Relaxed structures from a DFT study of Mg on Si's site at the Lomer edge dislocation in Si (Fd-3m)

They can include metastable forms and reference structures, such as a clean host or a free molecule. Learned potentials proposed many of the starting structures, and made any amorphous part.

The defect in the dipole's cell (MgSi559), relaxed in r2SCAN:
560
Lattice="19.118 -19.3038 -1.9265 19.1181 19.3038 1.9234 0 0 15.3992" pbc="T T T"
Si 19.196 -17.247 -0.002
Si 21.213 -15.864 -0.002
Si 17.385 -15.84 -0.003
Si 15.896 -11.672 -0.002
Si 19.629 -11.733 -0.003
Si 23.468 -11.726 -0.003
Si 12.119 -11.565 -0.003
Si 25.448 -10.362 -0.003
Si 14.044 -10.297 -0.002
Si 17.786 -10.308 -0.002
Si 21.552 -10.336 -0.003
Si 8.274 -6.477 -0.001
Si 12.113 -6.477 -0.002
Si 15.832 -6.303 -0.002
Si 19.551 -6.159 -0.003
Si 23.413 -6.14 -0.003
Si 27.365 -6.027 -0.003
Si 31.289 -6.046 -0.003
Si 10.194 -5.241 -0.001
Si 6.491 -5.027 -0.001
Si 13.898 -5.025 -0.001
Si 17.584 -4.803 -0.003
Si 21.421 -4.76 -0.004
Si 25.31 -4.716 -0.004
Si 33.346 -4.741 -0.002
Si 29.341 -4.581 -0.003
Si 9.003 -1.246 -0.001
Si 11.385 -1.247 0
Si 5.411 -0.766 0
Si 14.975 -0.761 -0.001
Si 26.921 -0.786 -0.003
Si 1.544 -0.709 0
Si 18.854 -0.677 -0.002
Si 35.913 -0.668 -0.003
Si 31.976 -0.556 -0.003
Si 22.764 -0.407 -0.012
Si 18.851 -18.591 1.924
Si 17.578 -14.482 1.922
Si 21.393 -14.492 1.922
Si 19.53 -13.102 1.922
Si 23.394 -13.13 1.922
Si 15.829 -12.983 1.925
Si 10.186 -9.027 1.919
Si 14.048 -9.011 1.921
Si 17.791 -8.967 1.92
Si 21.557 -8.941 1.919
Si 25.451 -8.924 1.921
Si 29.315 -8.926 1.922
Si 8.26 -7.754 1.923
Si 12.119 -7.757 1.921
Si 15.893 -7.619 1.921
Si 23.475 -7.552 1.918
Si 19.638 -7.539 1.916
Si 27.382 -7.478 1.921
Si 10.196 -3.995 1.924
Si 6.585 -3.725 1.925
Si 13.807 -3.724 1.924
Si 17.401 -3.442 1.919
Si 21.269 -3.344 1.889
Si 25.207 -3.312 1.92
Si 33.479 -3.345 1.924
Si 8.507 -2.48 1.924
Si 11.884 -2.48 1.925
Si 4.989 -2.101 1.925
Si 15.403 -2.095 1.923
Si 19.211 -2.024 1.916
Si 35.58 -2.022 1.923
Si 23.134 -1.891 1.873
Si 31.588 -1.904 1.929
Si 7.934 1.895 1.924
Si 12.436 1.895 1.924
Si 3.936 2.023 1.925
Si 16.426 2.028 1.927
Si 20.258 2.091 1.941
Si 34.515 2.1 1.921
Si 27.6 2.406 1.895
Si 31.002 2.493 1.933
Si 10.185 3.112 1.924
Si 6.04 3.345 1.924
Si 14.326 3.346 1.925
Si 18.252 3.457 1.932
Si 25.615 3.591 1.9
Si 32.925 3.733 1.929
Si 29.267 3.961 1.911
Si 8.254 7.487 1.924
Si 12.126 7.484 1.924
Si 16.03 7.572 1.925
Si 19.867 7.57 1.925
Si 23.609 7.609 1.921
Si 27.362 7.717 1.914
Si 10.192 8.929 1.924
Si 14.054 8.934 1.925
Si 17.947 8.962 1.924
Si 21.722 8.977 1.923
Si 25.451 8.999 1.922
Si 29.296 8.99 1.919
Si 23.682 12.99 1.923
Si 16.116 13.136 1.924
Si 19.98 13.106 1.924
Si 18.118 14.496 1.924
Si 21.931 14.485 1.923
Si 29.379 -3.167 1.965
Si 27.189 -1.975 1.967
Si 23.883 2.05 2.025
Si 22.045 3.523 1.973
Si 19.199 -17.247 3.848
Si 21.215 -15.863 3.848
Si 17.391 -15.838 3.848
Si 15.898 -11.67 3.849
Si 19.629 -11.732 3.846
Si 23.468 -11.726 3.846
Si 12.119 -11.568 3.843
Si 25.447 -10.362 3.845
Si 14.043 -10.298 3.845
Si 17.788 -10.306 3.845
Si 21.552 -10.335 3.844
Si 8.274 -6.479 3.849
Si 12.11 -6.483 3.849
Si 15.83 -6.305 3.845
Si 19.552 -6.155 3.829
Si 23.404 -6.148 3.842
Si 27.36 -6.035 3.848
Si 10.193 -5.242 3.849
Si 6.492 -5.027 3.849
Si 13.895 -5.029 3.848
Si 17.582 -4.804 3.842
Si 21.423 -4.752 3.821
Si 25.298 -4.728 3.839
Si 33.345 -4.742 3.849
Si 9.001 -1.247 3.849
Si 11.383 -1.248 3.85
Si 5.41 -0.767 3.85
Si 14.97 -0.765 3.849
Si 1.542 -0.709 3.85
Si 18.844 -0.698 3.85
Si 35.908 -0.666 3.847
Si 26.685 -0.562 3.838
Si 31.97 -0.546 3.849
Si 7.544 0.544 3.849
Si 12.835 0.545 3.849
Si 3.604 0.669 3.85
Si 16.774 0.673 3.849
Si 20.653 0.724 3.846
Si 34.1 0.767 3.848
Si 30.51 1.242 3.848
Si 10.187 4.574 3.849
Si 6.166 4.744 3.849
Si 25.591 4.961 3.817
Si 29.295 5.216 3.836
Si 8.227 6.039 3.849
Si 12.147 6.037 3.85
Si 23.683 6.29 3.843
Si 27.366 6.436 3.835
Si 31.218 6.457 3.84
Si 21.725 10.315 3.847
Si 25.455 10.286 3.846
Si 14.061 10.366 3.85
Si 17.953 10.35 3.85
Si 16.038 11.736 3.85
Si 19.881 11.738 3.849
Si 23.614 11.676 3.847
Si 22.121 15.842 3.849
Si 18.3 15.866 3.849
Si 20.314 17.25 3.848
Si 31.298 -6.062 3.862
Si 29.351 -4.614 3.869
Si 22.722 -0.66 3.862
Si 24.528 0.779 3.896
Si 28.128 1.232 3.851
Si 14.206 4.743 3.851
Si 18.09 4.821 3.857
Si 21.88 4.859 3.885
Si 33.021 5.032 3.852
Si 16.094 6.174 3.853
Si 19.941 6.227 3.866
Si 12.139 11.814 3.851
Si 18.851 -18.591 5.773
Si 17.581 -14.48 5.773
Si 21.394 -14.491 5.772
Si 19.532 -13.099 5.772
Si 23.394 -13.129 5.771
Si 15.831 -12.984 5.774
Si 10.182 -9.035 5.775
Si 14.045 -9.015 5.772
Si 17.793 -8.963 5.765
Si 21.553 -8.943 5.769
Si 25.448 -8.927 5.771
Si 29.313 -8.927 5.773
Si 8.261 -7.754 5.775
Si 12.115 -7.762 5.774
Si 15.89 -7.621 5.77
Si 23.47 -7.557 5.767
Si 19.639 -7.535 5.759
Si 27.377 -7.482 5.771
Si 10.192 -3.997 5.774
Si 6.582 -3.725 5.774
Si 13.801 -3.728 5.774
Si 17.386 -3.455 5.771
Si 21.214 -3.428 5.772
Si 25.168 -3.342 5.77
Si 33.468 -3.343 5.773
Si 29.325 -3.122 5.772
Si 8.504 -2.481 5.774
Si 11.88 -2.482 5.774
Si 4.987 -2.101 5.775
Si 15.395 -2.1 5.773
Si 19.195 -2.047 5.771
Si 23.058 -2.022 5.776
Si 35.573 -2.02 5.772
Si 27.066 -1.901 5.771
Si 31.573 -1.897 5.773
Si 7.935 1.895 5.774
Si 12.442 1.895 5.774
Si 3.937 2.023 5.774
Si 16.442 2.024 5.774
Si 20.3 2.059 5.775
Si 24.099 2.096 5.804
Si 34.524 2.102 5.772
Si 27.622 2.469 5.772
Si 31.004 2.478 5.773
Si 10.188 3.111 5.774
Si 6.041 3.345 5.774
Si 14.335 3.343 5.774
Si 18.282 3.441 5.774
Si 22.109 3.464 5.778
Si 25.699 3.712 5.775
Si 32.926 3.725 5.773
Si 29.308 3.986 5.772
Si 8.254 7.487 5.773
Si 12.126 7.484 5.774
Si 16.03 7.574 5.777
Si 19.861 7.583 5.786
Si 23.617 7.611 5.768
Si 27.367 7.723 5.762
Si 10.192 8.928 5.774
Si 14.053 8.935 5.776
Si 17.942 8.97 5.781
Si 21.726 8.977 5.771
Si 25.455 9.003 5.772
Si 29.3 8.993 5.766
Si 23.683 12.989 5.773
Si 16.116 13.138 5.774
Si 19.981 13.105 5.774
Si 18.119 14.495 5.774
Si 21.932 14.485 5.773
Si 19.199 -17.246 7.698
Si 21.215 -15.862 7.697
Si 17.391 -15.838 7.697
Si 15.903 -11.664 7.696
Si 19.629 -11.73 7.697
Si 23.466 -11.726 7.697
Si 12.12 -11.567 7.705
Si 25.445 -10.362 7.696
Si 14.045 -10.296 7.701
Si 17.793 -10.296 7.696
Si 21.551 -10.334 7.697
Si 8.272 -6.479 7.7
Si 12.107 -6.483 7.699
Si 15.823 -6.31 7.697
Si 19.53 -6.186 7.696
Si 23.398 -6.16 7.696
Si 27.354 -6.035 7.696
Si 31.281 -6.041 7.697
Si 10.191 -5.243 7.699
Si 6.491 -5.027 7.699
Si 13.891 -5.031 7.698
Si 17.575 -4.812 7.697
Si 21.395 -4.802 7.696
Si 25.292 -4.738 7.696
Si 33.339 -4.739 7.698
Si 29.321 -4.577 7.697
Si 9.001 -1.247 7.699
Si 11.382 -1.248 7.699
Si 5.41 -0.766 7.699
Si 14.971 -0.766 7.697
Si 1.541 -0.709 7.699
Si 18.844 -0.706 7.697
Si 22.724 -0.665 7.695
Si 35.907 -0.666 7.697
Si 26.674 -0.553 7.697
Si 31.966 -0.545 7.697
Si 7.543 0.544 7.699
Si 12.836 0.544 7.698
Si 3.604 0.669 7.699
Si 16.778 0.669 7.697
Si 20.655 0.712 7.696
Si 24.536 0.759 7.698
Si 34.1 0.768 7.697
Si 28.126 1.239 7.698
Si 30.509 1.244 7.698
Si 10.188 4.573 7.698
Si 6.166 4.744 7.698
Si 14.211 4.741 7.698
Si 18.104 4.81 7.697
Si 21.918 4.821 7.698
Si 25.608 5.018 7.699
Si 33.021 5.028 7.698
Si 29.311 5.232 7.698
Si 8.227 6.039 7.698
Si 12.15 6.036 7.698
Si 16.104 6.167 7.697
Si 19.966 6.201 7.698
Si 23.68 6.304 7.698
Si 27.39 6.465 7.699
Si 31.231 6.469 7.697
Si 21.73 10.312 7.699
Si 25.457 10.286 7.698
Si 14.062 10.362 7.704
Si 17.948 10.361 7.7
Si 16.034 11.741 7.7
Si 19.884 11.737 7.699
Si 23.616 11.676 7.698
Si 12.142 11.806 7.707
Si 22.119 15.842 7.698
Si 18.295 15.867 7.699
Si 20.311 17.25 7.698
Si 18.851 -18.591 9.623
Si 17.578 -14.481 9.623
Si 21.393 -14.491 9.622
Si 19.53 -13.1 9.623
Si 23.393 -13.129 9.622
Si 15.832 -12.979 9.62
Si 10.186 -9.027 9.631
Si 14.049 -9.01 9.626
Si 17.793 -8.965 9.63
Si 21.553 -8.943 9.624
Si 25.449 -8.928 9.622
Si 29.314 -8.928 9.62
Si 8.26 -7.754 9.626
Si 12.119 -7.757 9.627
Si 15.893 -7.618 9.626
Si 23.471 -7.557 9.625
Si 19.639 -7.536 9.634
Si 27.378 -7.482 9.621
Si 10.192 -3.996 9.624
Si 6.582 -3.725 9.624
Si 13.801 -3.727 9.623
Si 17.386 -3.455 9.622
Si 21.214 -3.429 9.619
Si 25.168 -3.342 9.621
Si 33.468 -3.342 9.622
Si 29.325 -3.123 9.622
Si 8.504 -2.48 9.624
Si 11.88 -2.481 9.624
Si 4.987 -2.1 9.624
Si 15.395 -2.099 9.622
Si 19.195 -2.047 9.623
Si 23.057 -2.023 9.613
Si 35.573 -2.02 9.621
Si 27.066 -1.902 9.623
Si 31.573 -1.896 9.622
Si 7.935 1.895 9.623
Si 12.442 1.895 9.623
Si 3.937 2.023 9.624
Si 16.442 2.024 9.621
Si 20.299 2.059 9.618
Si 24.098 2.096 9.593
Si 34.524 2.102 9.621
Si 27.622 2.468 9.623
Si 31.004 2.478 9.624
Si 10.188 3.111 9.623
Si 6.041 3.345 9.623
Si 14.335 3.343 9.623
Si 18.281 3.441 9.622
Si 22.108 3.464 9.618
Si 25.699 3.711 9.624
Si 32.926 3.725 9.622
Si 29.308 3.986 9.624
Si 8.253 7.486 9.623
Si 12.126 7.483 9.623
Si 16.033 7.569 9.62
Si 19.862 7.581 9.612
Si 23.617 7.61 9.629
Si 27.366 7.72 9.637
Si 10.191 8.926 9.623
Si 14.059 8.926 9.622
Si 17.943 8.968 9.617
Si 21.727 8.976 9.626
Si 25.456 9.002 9.625
Si 29.3 8.992 9.632
Si 23.682 12.989 9.624
Si 16.112 13.14 9.625
Si 19.979 13.106 9.623
Si 18.115 14.496 9.623
Si 21.93 14.485 9.623
Si 19.196 -17.246 11.547
Si 21.213 -15.863 11.547
Si 17.385 -15.84 11.548
Si 15.897 -11.672 11.549
Si 19.629 -11.732 11.549
Si 23.468 -11.726 11.547
Si 25.447 -10.362 11.548
Si 14.044 -10.297 11.55
Si 21.552 -10.335 11.549
Si 31.299 -6.063 11.532
Si 27.361 -6.035 11.545
Si 10.193 -5.242 11.549
Si 6.491 -5.026 11.549
Si 13.897 -5.025 11.55
Si 33.346 -4.744 11.544
Si 29.352 -4.615 11.524
Si 9.001 -1.246 11.548
Si 11.383 -1.247 11.549
Si 5.41 -0.766 11.549
Si 14.971 -0.765 11.547
Si 1.542 -0.709 11.549
Si 18.844 -0.698 11.545
Si 22.72 -0.662 11.526
Si 35.908 -0.666 11.546
Si 31.97 -0.546 11.545
Si 7.544 0.544 11.548
Si 12.835 0.545 11.548
Si 3.604 0.669 11.549
Si 16.774 0.673 11.547
Si 20.652 0.724 11.546
Si 24.527 0.775 11.5
Si 34.1 0.768 11.545
Si 28.128 1.232 11.544
Si 30.51 1.242 11.548
Si 10.186 4.573 11.548
Si 6.165 4.744 11.548
Si 14.206 4.742 11.547
Si 18.09 4.82 11.539
Si 21.88 4.858 11.512
Si 33.023 5.034 11.542
Si 8.226 6.039 11.548
Si 12.147 6.036 11.548
Si 16.095 6.172 11.545
Si 19.941 6.225 11.532
Si 17.954 10.35 11.547
Si 21.725 10.314 11.549
Si 14.064 10.36 11.542
Si 16.038 11.734 11.547
Si 19.881 11.738 11.548
Si 23.614 11.676 11.549
Si 12.143 11.804 11.539
Si 22.119 15.842 11.548
Si 18.295 15.867 11.548
Si 20.311 17.251 11.548
Si 12.119 -11.565 11.551
Si 17.787 -10.307 11.551
Si 8.273 -6.477 11.55
Si 12.113 -6.477 11.55
Si 15.831 -6.303 11.551
Si 19.552 -6.156 11.563
Si 23.404 -6.149 11.55
Si 17.583 -4.803 11.552
Si 21.422 -4.755 11.57
Si 25.298 -4.729 11.552
Si 26.685 -0.563 11.556
Si 25.588 4.955 11.585
Si 29.296 5.216 11.559
Si 23.683 6.289 11.555
Si 27.364 6.432 11.565
Si 31.219 6.458 11.554
Si 25.455 10.285 11.551
Si 29.379 -3.168 13.429
Si 27.188 -1.976 13.426
Si 23.879 2.042 13.372
Si 22.045 3.522 13.426
Si 18.853 -18.592 13.473
Si 17.576 -14.483 13.472
Si 21.392 -14.492 13.472
Si 19.529 -13.102 13.472
Si 23.393 -13.13 13.472
Si 15.825 -12.987 13.473
Si 10.187 -9.025 13.474
Si 14.049 -9.01 13.474
Si 17.792 -8.967 13.475
Si 21.557 -8.941 13.474
Si 25.451 -8.924 13.472
Si 29.315 -8.926 13.471
Si 8.259 -7.754 13.474
Si 12.119 -7.756 13.474
Si 15.893 -7.619 13.474
Si 23.475 -7.552 13.475
Si 19.638 -7.539 13.477
Si 27.382 -7.478 13.472
Si 10.196 -3.994 13.474
Si 6.585 -3.724 13.474
Si 13.808 -3.722 13.474
Si 17.402 -3.442 13.475
Si 21.268 -3.347 13.5
Si 25.207 -3.314 13.471
Si 33.48 -3.346 13.47
Si 8.507 -2.48 13.474
Si 11.884 -2.479 13.474
Si 4.989 -2.1 13.474
Si 15.404 -2.094 13.473
Si 19.211 -2.024 13.478
Si 35.579 -2.022 13.471
Si 23.132 -1.897 13.512
Si 31.588 -1.905 13.465
Si 7.934 1.896 13.473
Si 12.436 1.895 13.473
Si 3.935 2.023 13.474
Si 16.425 2.027 13.47
Si 20.256 2.09 13.453
Si 34.515 2.101 13.472
Si 27.601 2.405 13.501
Si 31.003 2.494 13.463
Si 10.184 3.112 13.473
Si 6.04 3.345 13.473
Si 14.325 3.346 13.472
Si 18.251 3.457 13.465
Si 25.614 3.585 13.505
Si 32.926 3.735 13.464
Si 29.268 3.961 13.484
Si 8.254 7.487 13.473
Si 12.126 7.484 13.473
Si 16.03 7.572 13.472
Si 19.866 7.57 13.472
Si 23.609 7.609 13.476
Si 27.362 7.717 13.483
Si 10.192 8.928 13.473
Si 14.054 8.933 13.472
Si 17.947 8.962 13.473
Si 21.722 8.976 13.473
Si 25.451 8.998 13.475
Si 29.296 8.99 13.477
Si 23.682 12.99 13.473
Si 16.117 13.135 13.472
Si 19.98 13.105 13.473
Si 18.118 14.495 13.473
Si 21.931 14.485 13.473
Si 7.544 0.544 15.399
Si 12.836 0.547 15.398
Si 3.605 0.669 15.399
Si 16.776 0.683 15.398
Si 20.639 0.794 15.396
Si 34.103 0.761 15.396
Mg 25.104 1.017 15.403
Si 28.199 1.13 15.398
Si 30.568 1.269 15.397
Si 10.186 4.574 15.398
Si 6.165 4.744 15.398
Si 14.206 4.743 15.398
Si 18.091 4.817 15.398
Si 21.901 4.823 15.398
Si 25.569 4.947 15.4
Si 33.015 5.026 15.397
Si 29.295 5.221 15.397
Si 8.226 6.039 15.398
Si 12.147 6.037 15.398
Si 16.095 6.174 15.398
Si 19.957 6.204 15.398
Si 23.673 6.29 15.398
Si 27.353 6.42 15.398
Si 31.219 6.46 15.397
Si 21.724 10.314 15.398
Si 25.454 10.286 15.398
Si 14.061 10.365 15.398
Si 17.952 10.35 15.398
Si 16.037 11.736 15.398
Si 19.881 11.738 15.398
Si 23.613 11.676 15.398
Si 12.139 11.813 15.397
Si 22.121 15.842 15.398
Si 18.3 15.866 15.398
Si 20.314 17.25 15.398
